Relaxed structures: In0.3125Ga0.6875As0.75Sb0.25/AlAs0.5625Sb0.4375 on InP(001)

Each layer is strained to the substrate's lattice, and an alloy is one quasirandom cell.

A superlattice of the two layers (Al24As33Ga15In9Sb15), relaxed in r2SCAN:
96
Lattice="8.3226 0 0 0 8.3226 0 0 0 35.374" pbc="T T T"
Ga 4.176 0.081 0.618
Ga 0.082 4.162 0.637
In 8.283 8.304 0.641
Ga 4.067 4.06 0.664
As 2.191 0.036 2.025
As 2.077 4.112 2.087
As 6.103 8.277 2.134
Sb 6.229 4.213 2.157
In 2.206 6.272 3.572
In 2.109 2.03 3.704
Ga 6.088 6.363 3.662
In 6.218 1.969 3.79
Sb 8.244 6.396 5.13
As 0.025 1.894 5.28
As 4.218 6.299 5.265
As 4.143 2.05 5.369
In 8.31 4.093 6.627
Ga 4.177 4.194 6.598
Ga 4.162 -0.001 6.785
Ga 0.003 0.035 6.866
As 2.098 0.003 8.216
As 6.228 0.016 8.232
Sb 2.184 4.176 8.259
Sb 6.139 4.161 8.281
Ga 2.127 1.976 9.705
Ga 6.201 1.985 9.724
Ga 2.113 6.363 9.699
Ga 6.214 6.352 9.709
As 0.001 2.103 11.033
As 0.011 6.229 11.016
As 4.165 2.001 11.137
As 4.153 6.324 11.121
Ga 0.055 4.177 12.39
Ga 4.109 4.161 12.387
Ga 4.166 0 12.603
In 8.299 8.313 12.617
As 2.094 4.148 13.779
Sb 6.228 4.235 13.937
As 2.185 0.021 14.019
As 6.12 8.253 14.105
In 2.178 6.17 15.441
In 2.121 2.161 15.51
In 6.209 2.039 15.641
Ga 6.123 6.296 15.567
As 0.045 2.115 17.119
As 4.205 6.208 17.116
Sb 8.263 6.23 17.066
As 4.123 2.118 17.21
Al 0.112 0.112 18.504
Al 4.069 8.308 18.461
Al 8.307 4.065 18.591
Al 4.182 4.177 18.57
As 2.093 0.017 19.94
As 2.081 4.153 19.921
Sb 6.247 0.025 19.968
As 6.249 4.124 19.997
Al 2.096 2.095 21.333
Al 2.006 6.235 21.267
Al 6.354 6.142 21.413
Al 6.23 2.167 21.506
As 0.063 2.096 22.771
As 4.099 2.102 22.808
As 0.074 6.225 22.793
Sb 4.125 6.23 22.838
Al 0.105 0.01 24.148
Al 0.118 4.15 24.172
Al 4.05 0.127 24.282
Al 4.036 4.041 24.309
As 2.033 0.037 25.704
Sb 6.282 0.044 25.701
As 2.031 4.121 25.716
Sb 6.28 4.118 25.712
Al 2.065 6.231 27.032
Al 1.975 2.089 27.147
Al 6.243 6.247 27.241
Al 6.382 2.075 27.361
As 0.084 2.097 28.741
Sb 4.115 2.08 28.72
Sb 0.062 6.227 28.743
Sb 4.088 6.227 28.732
Al 0.121 0.115 30.191
Al 4.024 0.001 30.314
Al 0.041 4.046 30.259
Al 4.132 4.142 30.347
As 6.27 4.104 31.642
As 2.026 0.039 31.749
Sb 6.278 0.019 31.706
As 2.059 4.112 31.713
Al 1.975 6.221 33.026
Al 6.362 6.09 33.094
Al 2.073 2.093 33.169
Al 6.24 2.196 33.209
As 0.002 2.181 34.545
As 0.031 6.125 34.515
Sb 4.144 6.21 34.529
As 4.151 2.096 34.559
